Relaxed structures from a DFT study of Pt on Mo's site in free-standing monolayer 2H-MoSe2

They can include metastable forms and reference structures, such as a clean host or a free molecule. Learned potentials proposed many of the starting structures, and made any amorphous part.

A slab (Mo35PtSe72, charge +1, net moment 1 μB), relaxed in HSE06:
108
Lattice="19.6876 0 0 -9.8438 17.05 0 0 0 19" pbc="T T F"
Se 3.325 1.887 7.826
Se 6.583 1.896 7.838
Se 9.844 1.898 7.837
Se 13.105 1.896 7.839
Se 16.363 1.885 7.83
Se 0.004 1.986 7.777
Se 4.938 4.749 7.826
Se 8.21 4.743 7.836
Se 11.478 4.743 7.836
Se 14.749 4.749 7.826
Se -1.652 4.778 7.777
Se 1.652 4.776 7.779
Se -3.288 7.588 7.825
Se 0 7.589 7.823
Se 3.288 7.587 7.826
Se 6.57 7.587 7.836
Se 9.844 7.586 7.842
Se 13.117 7.587 7.835
Se -4.92 10.418 7.843
Se -1.64 10.421 7.833
Se 1.64 10.421 7.834
Se 4.92 10.418 7.844
Se -3.272 13.255 7.85
Se 0 13.258 7.841
Se -4.874 16.08 7.838
Se -1.628 16.1 7.841
Se 1.629 16.1 7.842
Se 4.873 16.079 7.839
Se 8.208 10.428 7.855
Se 11.48 10.428 7.855
Se -6.542 13.247 7.855
Se 6.542 13.248 7.855
Se 3.272 13.254 7.85
Se 9.844 13.278 7.9
Se -8.137 16.106 7.921
Se 8.134 16.109 7.92
Mo 1.691 2.905 9.43
Mo 17.996 2.911 9.432
Mo 3.402 0.015 9.516
Mo 9.844 0.005 9.494
Mo 16.284 0.012 9.517
Mo 8.211 2.848 9.489
Mo 11.477 2.848 9.49
Mo 4.943 2.858 9.481
Mo 14.744 2.859 9.482
Mo -3.283 5.691 9.47
Mo -0.001 5.677 9.457
Mo 3.282 5.69 9.47
Mo 6.568 5.693 9.484
Mo 9.844 5.69 9.489
Mo 13.12 5.693 9.484
Mo -1.643 8.524 9.478
Mo 1.643 8.524 9.479
Mo 4.923 8.521 9.488
Mo 8.203 8.528 9.496
Mo 11.485 8.528 9.496
Mo 14.765 8.522 9.487
Mo -6.552 11.358 9.506
Mo -3.274 11.358 9.494
Mo 0 11.361 9.489
Mo 3.274 11.358 9.495
Mo 6.552 11.357 9.506
Mo 9.844 11.362 9.518
Mo -8.129 14.178 9.544
Mo -4.903 14.197 9.51
Mo -1.631 14.206 9.496
Mo 1.632 14.206 9.497
Mo 4.903 14.197 9.511
Mo 8.13 14.178 9.544
Mo -3.258 17.048 9.497
Mo 3.259 17.048 9.499
Pt 9.843 16.543 9.645
Se -0.004 1.774 10.918
Se 3.294 1.926 11.127
Se 6.575 1.907 11.14
Se 9.844 1.903 11.145
Se 13.112 1.908 11.141
Se 16.394 1.926 11.127
Se -1.634 4.744 11.126
Se 1.633 4.739 11.123
Se 8.205 4.744 11.139
Se 11.483 4.744 11.139
Se 4.926 4.751 11.13
Se 14.762 4.753 11.13
Se -3.278 7.572 11.131
Se 0 7.567 11.118
Se 3.278 7.571 11.132
Se 6.562 7.577 11.143
Se 9.844 7.578 11.145
Se 13.126 7.578 11.142
Se -4.908 10.402 11.148
Se -1.634 10.406 11.141
Se 1.634 10.406 11.141
Se 4.908 10.402 11.148
Se 0 13.251 11.148
Se -1.623 16.102 11.149
Se 1.624 16.102 11.15
Se 8.198 10.41 11.158
Se 11.49 10.41 11.157
Se -6.511 13.218 11.184
Se -3.258 13.246 11.151
Se 3.258 13.245 11.152
Se 6.512 13.218 11.184
Se 9.844 13.248 11.173
Se 8.044 16.05 11.223
Se -8.046 16.052 11.22
Se -4.854 16.088 11.179
Se 4.854 16.087 11.181

A slab (Mo35PtSe72, charge +1, net moment 1 μB), relaxed in HSE06:
108
Lattice="19.6876 0 0 -9.8438 17.05 0 0 0 19" pbc="T T F"
Se 8.197 10.41 7.84
Se 11.49 10.41 7.84
Se -6.511 13.218 7.812
Se -3.257 13.245 7.846
Se 3.258 13.245 7.846
Se 6.511 13.218 7.812
Se 9.844 13.248 7.822
Se -8.043 16.052 7.773
Se -4.85 16.087 7.815
Se -1.622 16.102 7.848
Se 1.623 16.102 7.848
Se 4.85 16.087 7.815
Se 8.043 16.053 7.773
Se 3.292 1.929 7.873
Se 6.576 1.908 7.857
Se 9.844 1.903 7.854
Se 13.112 1.908 7.857
Se 16.396 1.929 7.873
Se -1.633 4.742 7.874
Se 1.633 4.742 7.874
Se 8.205 4.745 7.859
Se 11.483 4.745 7.859
Se 4.925 4.752 7.87
Se 14.763 4.752 7.87
Se -3.278 7.572 7.869
Se 0 7.566 7.884
Se 3.278 7.572 7.868
Se 6.562 7.578 7.856
Se 9.844 7.579 7.853
Se 13.126 7.578 7.856
Se -4.908 10.402 7.85
Se -1.634 10.406 7.858
Se 1.634 10.406 7.858
Se 4.908 10.402 7.85
Se 0 13.25 7.851
Se 0 1.778 8.085
Pt 9.844 16.554 9.342
Mo 3.406 0.01 9.479
Mo 9.844 0.005 9.505
Mo 16.281 0.01 9.479
Mo 8.211 2.848 9.509
Mo 11.477 2.848 9.509
Mo 4.945 2.858 9.517
Mo 14.743 2.858 9.517
Mo -3.28 5.691 9.53
Mo 0 5.675 9.545
Mo 3.281 5.691 9.53
Mo 6.568 5.694 9.515
Mo 9.844 5.69 9.509
Mo 13.119 5.694 9.515
Mo -1.644 8.525 9.522
Mo 1.644 8.525 9.522
Mo 4.924 8.522 9.512
Mo 8.203 8.529 9.502
Mo 11.485 8.529 9.502
Mo 14.764 8.522 9.512
Mo -6.552 11.359 9.492
Mo -3.274 11.358 9.504
Mo 0 11.361 9.51
Mo 3.274 11.358 9.504
Mo 6.552 11.359 9.492
Mo 9.844 11.363 9.479
Mo -8.132 14.178 9.45
Mo -4.903 14.198 9.486
Mo -1.631 14.206 9.501
Mo 1.631 14.206 9.501
Mo 4.903 14.198 9.486
Mo 8.132 14.178 9.45
Mo -3.257 17.048 9.5
Mo 3.258 17.048 9.5
Mo 1.694 2.916 9.572
Mo 17.993 2.916 9.572
Se 8.208 10.43 11.142
Se 11.48 10.43 11.142
Se -6.544 13.251 11.141
Se -3.272 13.255 11.148
Se 3.272 13.255 11.148
Se 6.545 13.251 11.141
Se 9.844 13.28 11.096
Se -8.14 16.116 11.069
Se 8.14 16.116 11.068
Se 3.325 1.885 11.169
Se 6.584 1.895 11.16
Se 9.844 1.898 11.162
Se 13.104 1.895 11.16
Se 16.362 1.885 11.169
Se 0 1.99 11.225
Se 4.939 4.749 11.173
Se 8.21 4.743 11.163
Se 11.478 4.743 11.163
Se 14.749 4.749 11.173
Se -1.653 4.78 11.227
Se 1.654 4.78 11.227
Se -3.289 7.589 11.174
Se 0 7.59 11.176
Se 3.289 7.589 11.174
Se 6.571 7.588 11.163
Se 9.844 7.587 11.156
Se 13.117 7.588 11.164
Se -4.921 10.419 11.155
Se -1.64 10.422 11.166
Se 1.64 10.422 11.166
Se 4.921 10.419 11.155
Se 0 13.259 11.158
Se -4.872 16.079 11.159
Se -1.628 16.1 11.157
Se 1.628 16.1 11.157
Se 4.872 16.079 11.159

A slab (Mo35PtSe72, net moment 2 μB), relaxed in HSE06:
108
Lattice="19.6876 0 0 -9.8438 17.05 0 0 0 19" pbc="T T F"
Se -7.993 16.032 7.647
Se 7.992 16.031 7.646
Se -6.488 13.201 7.733
Se 6.487 13.2 7.732
Se 9.843 13.231 7.725
Se 6.562 1.909 7.828
Se 9.844 1.903 7.822
Se 13.125 1.909 7.828
Se 4.916 4.743 7.838
Se 8.201 4.737 7.823
Se 11.487 4.736 7.824
Se 14.772 4.743 7.839
Se -3.27 7.57 7.827
Se 0 7.565 7.847
Se 3.27 7.57 7.826
Se 6.555 7.566 7.811
Se 9.844 7.566 7.804
Se 13.133 7.565 7.812
Se -4.898 10.393 7.793
Se -1.63 10.404 7.812
Se 1.629 10.405 7.812
Se 4.897 10.393 7.792
Se 8.19 10.396 7.773
Se 11.497 10.396 7.773
Se -3.248 13.244 7.792
Se 3.246 13.244 7.791
Se -0.001 13.252 7.804
Se -4.833 16.091 7.756
Se -1.619 16.105 7.808
Se 1.619 16.105 7.809
Se 4.832 16.091 7.757
Se 3.248 1.948 7.864
Se 16.439 1.948 7.864
Se -1.623 4.727 7.885
Se 1.623 4.727 7.884
Se -0.001 1.763 8.087
Pt 9.843 16.457 9.156
Mo -8.12 14.17 9.344
Mo 8.118 14.169 9.343
Mo 8.202 8.525 9.446
Mo 11.486 8.524 9.446
Mo -6.547 11.354 9.424
Mo 6.547 11.353 9.423
Mo 9.844 11.358 9.397
Mo -4.9 14.194 9.421
Mo 4.899 14.193 9.421
Mo -6.432 17.048 9.412
Mo 6.432 17.048 9.412
Mo 9.844 0.003 9.468
Mo 8.208 2.844 9.475
Mo 11.48 2.844 9.475
Mo 4.932 2.853 9.492
Mo 14.756 2.853 9.493
Mo -3.287 5.704 9.498
Mo 0 5.704 9.534
Mo 3.287 5.704 9.497
Mo 6.565 5.688 9.476
Mo 9.844 5.685 9.468
Mo 13.123 5.687 9.477
Mo -4.92 8.524 9.463
Mo -1.641 8.532 9.482
Mo 1.641 8.532 9.481
Mo 4.92 8.524 9.462
Mo -3.273 11.358 9.451
Mo 0 11.366 9.463
Mo 3.272 11.358 9.45
Mo -1.63 14.206 9.455
Mo 1.629 14.206 9.455
Mo -3.257 17.043 9.459
Mo 3.256 17.043 9.46
Mo -1.658 2.907 9.606
Mo 1.658 2.908 9.606
Se -8.19 16.135 10.932
Se 8.188 16.133 10.932
Se 9.843 13.291 10.99
Se 3.311 1.864 11.146
Se 6.577 1.886 11.125
Se 9.844 1.895 11.126
Se 13.11 1.886 11.125
Se 16.377 1.863 11.146
Se 4.935 4.748 11.14
Se 8.208 4.742 11.124
Se 11.479 4.742 11.124
Se 14.753 4.747 11.141
Se -3.292 7.603 11.135
Se 3.292 7.603 11.134
Se 6.571 7.591 11.113
Se 9.843 7.591 11.103
Se 13.116 7.591 11.113
Se -4.926 10.425 11.099
Se -1.643 10.432 11.119
Se 1.642 10.432 11.119
Se 4.925 10.425 11.098
Se 8.212 10.437 11.071
Se 11.475 10.437 11.071
Se -6.559 13.257 11.062
Se -3.279 13.255 11.093
Se 0 13.26 11.113
Se 3.278 13.255 11.092
Se 6.557 13.256 11.061
Se -4.884 16.068 11.105
Se -1.631 16.095 11.116
Se 1.63 16.094 11.116
Se 4.884 16.068 11.105
Se -1.663 4.812 11.202
Se 1.664 4.813 11.201
Se 0 7.617 11.151
Se 0.001 2.127 11.354

A slab (Mo35PtSe72), relaxed in HSE06:
108
Lattice="19.6876 0 0 -9.8438 17.05 0 0 0 19" pbc="T T F"
Se 8.038 15.928 7.619
Se 13.149 1.89 7.827
Se 16.492 1.901 7.83
Se 11.501 4.722 7.84
Se 14.794 4.726 7.839
Se -3.274 7.595 7.85
Se 6.56 7.556 7.848
Se 9.855 7.55 7.836
Se 13.143 7.558 7.838
Se -4.92 10.422 7.845
Se 1.627 10.428 7.845
Se 4.903 10.397 7.823
Se 8.193 10.37 7.819
Se 11.51 10.382 7.835
Se 3.253 13.244 7.813
Se 6.524 13.179 7.766
Se 9.872 13.171 7.784
Se -0.021 13.27 7.844
Se 1.625 16.101 7.834
Se 4.869 16.073 7.772
Se 6.545 1.899 7.887
Se 9.846 1.891 7.85
Se 4.924 4.731 7.886
Se 8.206 4.722 7.858
Se -1.611 4.797 7.885
Se 1.668 4.807 7.898
Se 0.006 7.613 7.865
Se 3.286 7.596 7.863
Se -1.65 10.437 7.851
Se -6.566 13.263 7.853
Se -3.306 13.279 7.87
Se -4.968 16.12 7.889
Se -1.664 16.112 7.865
Se 3.254 1.907 7.964
Se 0.044 2.037 7.958
Se -8.383 16.125 8.057
Mo 8.211 14.084 9.371
Mo 4.915 14.187 9.432
Mo 6.576 16.964 9.352
Mo 6.549 0.001 9.531
Mo 9.845 0 9.499
Mo 8.216 2.834 9.514
Mo 11.507 2.829 9.488
Mo 14.804 2.819 9.474
Mo -3.28 5.706 9.506
Mo 3.309 5.733 9.54
Mo 6.573 5.679 9.516
Mo 9.86 5.666 9.494
Mo 13.147 5.664 9.489
Mo 0.021 5.754 9.545
Mo -4.92 8.526 9.495
Mo 4.929 8.534 9.499
Mo 8.209 8.495 9.484
Mo 11.498 8.494 9.486
Mo -1.642 8.551 9.509
Mo 1.644 8.555 9.513
Mo 6.542 11.33 9.464
Mo 9.839 11.31 9.464
Mo -6.554 11.357 9.498
Mo -3.291 11.372 9.505
Mo -0.007 11.382 9.499
Mo 3.278 11.366 9.482
Mo 11.441 14.077 9.52
Mo -4.944 14.221 9.529
Mo -1.649 14.215 9.508
Mo 1.635 14.207 9.482
Mo 3.286 17.04 9.469
Mo -1.598 2.928 9.556
Mo 4.934 2.858 9.56
Mo 1.654 2.994 9.621
Mo -6.554 17.02 9.592
Pt 0.386 0.454 9.785
Se 8.358 16.097 10.876
Se 16.452 1.805 11.091
Se 13.161 1.876 11.127
Se 11.507 4.719 11.14
Se 14.78 4.704 11.139
Se 9.855 7.561 11.139
Se 13.134 7.557 11.141
Se 4.922 10.432 11.141
Se 8.192 10.389 11.121
Se 11.482 10.388 11.13
Se 6.571 13.25 11.081
Se 9.781 13.181 11.118
Se 0.004 13.274 11.149
Se 3.296 13.269 11.117
Se 1.659 16.098 11.134
Se 4.97 16.081 11.073
Se 3.309 1.919 11.227
Se 6.588 1.896 11.184
Se 9.872 1.889 11.151
Se 8.227 4.733 11.157
Se -1.657 4.831 11.185
Se 4.949 4.765 11.191
Se 1.684 4.893 11.235
Se -3.29 7.601 11.155
Se -0.001 7.648 11.18
Se 3.302 7.637 11.172
Se 6.576 7.582 11.15
Se -4.927 10.413 11.152
Se -1.646 10.444 11.157
Se 1.644 10.454 11.151
Se -6.575 13.226 11.183
Se -3.289 13.263 11.159
Se -8.177 16.014 11.239
Se -4.9 16.089 11.212
Se -1.631 16.104 11.161
Se 0.015 2.237 11.381

A slab (Mo35PtSe72, net moment 4 μB), relaxed in HSE06:
108
Lattice="19.6876 0 0 -9.8438 17.05 0 0 0 19" pbc="T T F"
Se 9.844 1.898 7.848
Se -1.64 4.795 7.815
Se 1.64 4.798 7.813
Se -3.283 7.591 7.847
Se 3.283 7.592 7.847
Se 6.562 7.576 7.848
Se 9.844 7.574 7.85
Se 13.125 7.576 7.848
Se -4.912 10.41 7.846
Se -1.636 10.422 7.845
Se 1.637 10.422 7.845
Se 4.912 10.41 7.846
Se 8.199 10.41 7.85
Se -6.525 13.227 7.837
Se -3.262 13.249 7.848
Se 3.263 13.249 7.848
Se 6.526 13.227 7.837
Se 0.001 13.258 7.845
Se -8.095 16.07 7.849
Se -4.858 16.074 7.823
Se -1.626 16.1 7.848
Se 1.627 16.101 7.847
Se 4.86 16.076 7.825
Se 8.093 16.069 7.847
Se 3.275 1.893 7.872
Se 6.567 1.897 7.85
Se 13.12 1.897 7.85
Se 16.41 1.895 7.869
Se 4.921 4.743 7.851
Se 8.203 4.737 7.851
Se 11.484 4.737 7.851
Se 14.766 4.744 7.851
Se 0 7.6 7.851
Se 11.488 10.41 7.85
Se 9.844 13.243 7.86
Se 0.001 1.908 7.95
Mo 9.844 0.003 9.5
Mo 8.206 2.841 9.5
Mo 11.481 2.842 9.5
Mo 4.933 2.851 9.5
Mo 14.755 2.852 9.5
Mo -1.673 2.972 9.5
Mo 1.67 2.978 9.5
Mo -3.278 5.705 9.5
Mo 0 5.707 9.5
Mo 3.277 5.706 9.5
Mo 6.561 5.687 9.5
Mo 9.843 5.682 9.5
Mo 13.125 5.687 9.5
Mo -4.922 8.525 9.5
Mo -1.644 8.538 9.5
Mo 1.644 8.538 9.5
Mo 4.922 8.525 9.5
Mo 8.201 8.519 9.5
Mo 11.487 8.519 9.5
Mo 9.844 11.348 9.499
Mo -6.546 11.351 9.5
Mo -3.272 11.359 9.5
Mo 0 11.368 9.5
Mo 3.273 11.359 9.5
Mo 6.546 11.351 9.5
Mo -8.139 14.145 9.499
Mo 8.14 14.147 9.499
Mo -4.894 14.194 9.5
Mo -1.63 14.205 9.5
Mo 1.631 14.205 9.5
Mo 4.896 14.195 9.5
Pt 9.841 16.518 9.498
Mo -6.44 17.013 9.499
Mo -3.261 17.043 9.5
Mo 3.261 17.044 9.5
Mo 6.444 17.019 9.499
Se 0.001 1.91 11.051
Se 3.275 1.893 11.128
Se 6.567 1.897 11.149
Se 13.12 1.897 11.15
Se 16.41 1.894 11.131
Se 4.921 4.743 11.149
Se 8.203 4.737 11.149
Se 11.484 4.737 11.149
Se 14.766 4.744 11.149
Se 0 7.6 11.149
Se 9.844 7.575 11.15
Se 8.199 10.41 11.149
Se 11.488 10.41 11.149
Se 9.844 13.243 11.138
Se -8.096 16.07 11.148
Se 9.844 1.898 11.152
Se -1.64 4.795 11.185
Se 1.64 4.798 11.187
Se -3.283 7.591 11.153
Se 3.284 7.592 11.153
Se 6.562 7.576 11.152
Se 13.125 7.576 11.152
Se -4.912 10.41 11.153
Se -1.636 10.422 11.155
Se 1.637 10.422 11.155
Se 4.913 10.411 11.153
Se -6.525 13.227 11.162
Se -3.262 13.249 11.152
Se 3.263 13.249 11.151
Se 6.526 13.228 11.161
Se 0.001 13.258 11.155
Se -4.858 16.074 11.177
Se -1.626 16.1 11.152
Se 1.627 16.101 11.152
Se 4.86 16.076 11.175
Se 8.094 16.07 11.151

A slab (Mo35PtSe72), relaxed in HSE06:
108
Lattice="19.6876 0 0 -9.8438 17.05 0 0 0 19" pbc="T T F"
Se -7.993 16.027 7.649
Se 7.994 16.028 7.647
Se -6.487 13.199 7.733
Se 6.486 13.199 7.732
Se 9.844 13.23 7.729
Se 6.562 1.911 7.829
Se 9.844 1.903 7.822
Se 13.126 1.911 7.829
Se 4.916 4.745 7.839
Se 8.201 4.737 7.824
Se 11.487 4.737 7.824
Se 14.772 4.745 7.839
Se -3.269 7.571 7.827
Se 0 7.565 7.847
Se 3.27 7.571 7.827
Se 6.555 7.565 7.812
Se 9.844 7.565 7.805
Se 13.133 7.565 7.812
Se -4.897 10.393 7.794
Se -1.63 10.405 7.813
Se 1.629 10.405 7.813
Se 4.897 10.393 7.793
Se 8.19 10.395 7.774
Se 11.498 10.395 7.774
Se -3.248 13.245 7.793
Se 3.247 13.245 7.792
Se 0 13.254 7.805
Se -4.839 16.093 7.762
Se -1.621 16.107 7.809
Se 1.621 16.107 7.809
Se 4.839 16.093 7.761
Se 3.251 1.947 7.863
Se 16.437 1.948 7.863
Se -1.624 4.727 7.887
Se 1.624 4.727 7.886
Se 0 1.753 8.099
Pt 9.844 16.442 9.164
Mo -8.116 14.167 9.347
Mo 8.115 14.167 9.346
Mo 3.406 0.006 9.416
Mo 16.282 0.005 9.415
Mo 8.202 8.524 9.447
Mo 11.486 8.524 9.447
Mo -6.546 11.352 9.425
Mo 6.546 11.352 9.424
Mo 9.844 11.356 9.398
Mo -4.901 14.193 9.423
Mo 4.9 14.193 9.422
Mo 9.844 0.004 9.469
Mo 8.208 2.845 9.476
Mo 11.48 2.845 9.476
Mo 4.93 2.856 9.494
Mo 14.757 2.856 9.494
Mo -3.288 5.706 9.499
Mo 0 5.706 9.534
Mo 3.288 5.705 9.499
Mo 6.565 5.688 9.478
Mo 9.844 5.685 9.469
Mo 13.123 5.688 9.478
Mo -4.919 8.524 9.464
Mo -1.64 8.532 9.483
Mo 1.641 8.532 9.483
Mo 4.919 8.524 9.464
Mo -3.273 11.359 9.452
Mo 0 11.367 9.464
Mo 3.273 11.359 9.451
Mo -1.63 14.207 9.456
Mo 1.63 14.207 9.456
Mo -3.259 17.044 9.461
Mo 3.259 17.044 9.46
Mo -1.657 2.903 9.607
Mo 1.657 2.902 9.607
Se -8.187 16.127 10.938
Se 8.187 16.126 10.938
Se 9.843 13.289 10.991
Se 3.313 1.865 11.15
Se 6.577 1.888 11.126
Se 9.844 1.895 11.127
Se 13.111 1.888 11.125
Se 16.375 1.864 11.149
Se 4.935 4.75 11.143
Se 8.209 4.742 11.125
Se 11.479 4.742 11.125
Se 14.753 4.749 11.143
Se -3.291 7.603 11.136
Se 3.291 7.603 11.136
Se 6.571 7.591 11.114
Se 9.844 7.591 11.104
Se 13.117 7.591 11.114
Se -4.925 10.425 11.1
Se -1.642 10.433 11.12
Se 1.642 10.433 11.12
Se 4.925 10.425 11.099
Se 8.212 10.436 11.072
Se 11.476 10.436 11.072
Se -6.557 13.253 11.065
Se -3.279 13.256 11.094
Se 0 13.261 11.113
Se 3.279 13.256 11.093
Se 6.556 13.253 11.064
Se -4.887 16.069 11.105
Se -1.631 16.096 11.117
Se 1.632 16.096 11.116
Se 4.888 16.07 11.104
Se -1.664 4.812 11.202
Se 1.664 4.812 11.201
Se 0 7.617 11.153
Se 0 2.124 11.353

A slab (Mo35PtSe72, charge -1, net moment 1 μB), relaxed in r2SCAN+rVV10:
108
Lattice="19.822 0 0 -9.911 17.1663 0 0 0 19" pbc="T T F"
Se -8.09 16.124 7.643
Se 6.632 1.911 7.833
Se 3.315 1.96 7.819
Se -4.94 10.472 7.841
Se 11.566 10.478 7.835
Se -6.561 13.301 7.776
Se -3.274 13.333 7.822
Se 9.867 13.345 7.825
Se -4.888 16.204 7.775
Se -1.626 16.205 7.837
Se 9.93 1.906 7.862
Se 13.236 1.903 7.905
Se 14.88 4.749 7.906
Se -1.649 4.766 7.912
Se 1.645 4.812 7.866
Se 4.957 4.791 7.854
Se 8.268 4.773 7.852
Se 11.576 4.762 7.874
Se -3.299 7.62 7.878
Se -0.003 7.628 7.886
Se 3.3 7.642 7.859
Se 6.607 7.633 7.852
Se 9.913 7.626 7.853
Se 13.223 7.617 7.864
Se -1.644 10.48 7.856
Se 1.647 10.488 7.863
Se 4.939 10.484 7.859
Se 8.244 10.486 7.853
Se 0.009 13.343 7.856
Se 3.291 13.347 7.883
Se 6.55 13.332 7.869
Se 1.655 16.208 7.876
Se 4.938 16.204 7.913
Se 16.548 1.885 7.99
Se 8.257 16.171 8.045
Se 0.056 1.876 8.065
Mo 3.364 0.015 9.38
Mo -8.224 14.283 9.368
Mo -4.94 14.298 9.445
Mo 4.982 2.864 9.488
Mo 8.269 2.862 9.504
Mo 11.564 2.858 9.536
Mo 6.614 5.729 9.508
Mo 9.914 5.723 9.515
Mo 13.218 5.724 9.537
Mo 3.303 5.751 9.523
Mo -4.954 8.586 9.52
Mo -1.654 8.593 9.532
Mo 1.655 8.593 9.528
Mo 4.954 8.583 9.515
Mo 8.259 8.583 9.508
Mo 11.566 8.582 9.506
Mo -6.592 11.434 9.484
Mo -3.298 11.441 9.499
Mo -0.003 11.441 9.519
Mo 3.291 11.432 9.528
Mo 6.582 11.427 9.523
Mo 9.918 11.436 9.489
Mo -1.647 14.3 9.498
Mo 1.636 14.297 9.531
Mo -3.278 17.154 9.481
Mo -0.004 17.161 9.518
Mo 14.86 2.862 9.586
Mo -1.632 2.953 9.638
Mo 1.762 2.971 9.562
Mo -3.303 5.738 9.559
Mo 0 5.74 9.561
Mo 8.188 14.174 9.568
Mo 4.922 14.288 9.562
Mo 6.514 17.098 9.642
Mo 3.277 17.155 9.559
Pt 19.227 0.308 9.82
Se -8.411 16.319 10.867
Se 3.356 1.861 11.134
Se 6.618 1.895 11.147
Se 11.572 10.498 11.15
Se -6.618 13.386 11.095
Se -3.32 13.36 11.139
Se 9.975 13.364 11.123
Se -4.978 16.209 11.098
Se 9.898 1.904 11.176
Se 13.189 1.905 11.216
Se 1.689 4.836 11.234
Se 4.969 4.764 11.158
Se 8.259 4.767 11.164
Se 11.554 4.774 11.184
Se 14.856 4.788 11.215
Se 3.314 7.645 11.182
Se 6.613 7.629 11.168
Se 9.913 7.635 11.165
Se 13.209 7.644 11.177
Se -3.313 7.66 11.195
Se 0.003 7.66 11.195
Se -4.958 10.508 11.161
Se -1.661 10.505 11.177
Se 1.64 10.492 11.186
Se 4.943 10.47 11.182
Se 8.273 10.49 11.16
Se -0.023 13.346 11.176
Se 3.265 13.325 11.198
Se 6.547 13.278 11.234
Se -1.666 16.203 11.162
Se 1.611 16.2 11.196
Se 16.497 1.917 11.261
Se 0.059 2.106 11.335
Se -1.662 4.854 11.258
Se 4.852 16.172 11.261
Se 8.068 16.05 11.357

A slab (Mo35PtSe72, charge -1, net moment 3 μB), relaxed in r2SCAN+rVV10:
108
Lattice="19.822 0 0 -9.911 17.1663 0 0 0 19" pbc="T T F"
Se -8.046 16.088 7.629
Se -6.539 13.286 7.786
Se -3.254 13.319 7.836
Se 9.87 13.36 7.848
Se -4.84 16.166 7.762
Se 3.237 1.914 7.884
Se 6.602 1.905 7.853
Se 9.917 1.907 7.879
Se 13.225 1.908 7.922
Se -1.656 4.779 7.935
Se 1.631 4.839 7.872
Se 4.936 4.773 7.871
Se 8.252 4.766 7.872
Se 11.565 4.763 7.89
Se 14.872 4.757 7.924
Se -3.3 7.625 7.894
Se -0.005 7.642 7.902
Se 3.3 7.645 7.881
Se 6.601 7.627 7.868
Se 9.906 7.623 7.87
Se 13.217 7.617 7.881
Se -4.934 10.465 7.855
Se -1.634 10.481 7.872
Se 1.656 10.493 7.879
Se 4.946 10.49 7.877
Se 8.247 10.488 7.868
Se 11.564 10.479 7.852
Se 0.021 13.343 7.87
Se 6.561 13.343 7.889
Se 3.3 13.354 7.899
Se -1.614 16.203 7.855
Se 1.66 16.212 7.891
Se 4.945 16.216 7.931
Se 16.531 1.901 7.996
Se 8.263 16.185 8.039
Se 0.036 1.895 8.068
Mo -8.191 14.257 9.391
Mo -6.483 17.06 9.398
Mo 4.952 2.854 9.506
Mo 8.25 2.853 9.522
Mo 3.297 5.749 9.544
Mo 6.596 5.721 9.525
Mo 9.902 5.721 9.531
Mo -4.956 8.585 9.536
Mo -1.655 8.599 9.55
Mo 1.654 8.602 9.546
Mo 4.958 8.587 9.532
Mo 8.254 8.58 9.524
Mo 11.559 8.583 9.522
Mo -6.585 11.425 9.499
Mo -3.289 11.433 9.515
Mo 0.006 11.444 9.536
Mo 3.298 11.439 9.544
Mo 6.591 11.433 9.538
Mo 9.917 11.44 9.506
Mo -4.914 14.283 9.461
Mo -1.634 14.294 9.515
Mo 1.644 14.301 9.548
Mo -3.277 17.143 9.497
Mo 0.002 17.162 9.535
Mo 11.55 2.861 9.553
Mo 14.849 2.868 9.601
Mo 1.668 3.038 9.596
Mo -3.31 5.749 9.577
Mo 13.207 5.726 9.554
Mo 0 5.763 9.582
Mo 8.191 14.211 9.585
Mo 4.93 14.295 9.577
Mo 3.279 17.159 9.575
Mo -1.67 2.959 9.655
Mo 6.522 17.126 9.653
Pt 19.258 0.299 9.824
Se -8.361 16.286 10.88
Se 3.292 1.82 11.112
Se -6.592 13.368 11.118
Se 9.976 13.373 11.137
Se -4.935 16.169 11.147
Se 6.59 1.887 11.163
Se 9.886 1.905 11.193
Se 13.179 1.91 11.232
Se 4.952 4.747 11.177
Se 8.245 4.761 11.179
Se 11.543 4.775 11.201
Se 14.847 4.794 11.232
Se 6.609 7.624 11.184
Se 9.906 7.632 11.181
Se 13.203 7.645 11.193
Se -3.316 7.666 11.215
Se 0 7.678 11.218
Se 3.317 7.652 11.197
Se -4.952 10.502 11.178
Se -1.653 10.508 11.195
Se 1.649 10.499 11.204
Se 4.951 10.476 11.197
Se 8.274 10.491 11.176
Se 11.571 10.5 11.165
Se -3.3 13.346 11.157
Se -0.011 13.347 11.195
Se 3.275 13.333 11.215
Se 6.556 13.289 11.243
Se -1.656 16.201 11.176
Se 1.618 16.203 11.214
Se 16.479 1.926 11.281
Se 0.031 2.105 11.349
Se -1.671 4.864 11.273
Se 1.675 4.878 11.276
Se 4.865 16.183 11.272
Se 8.089 16.068 11.371
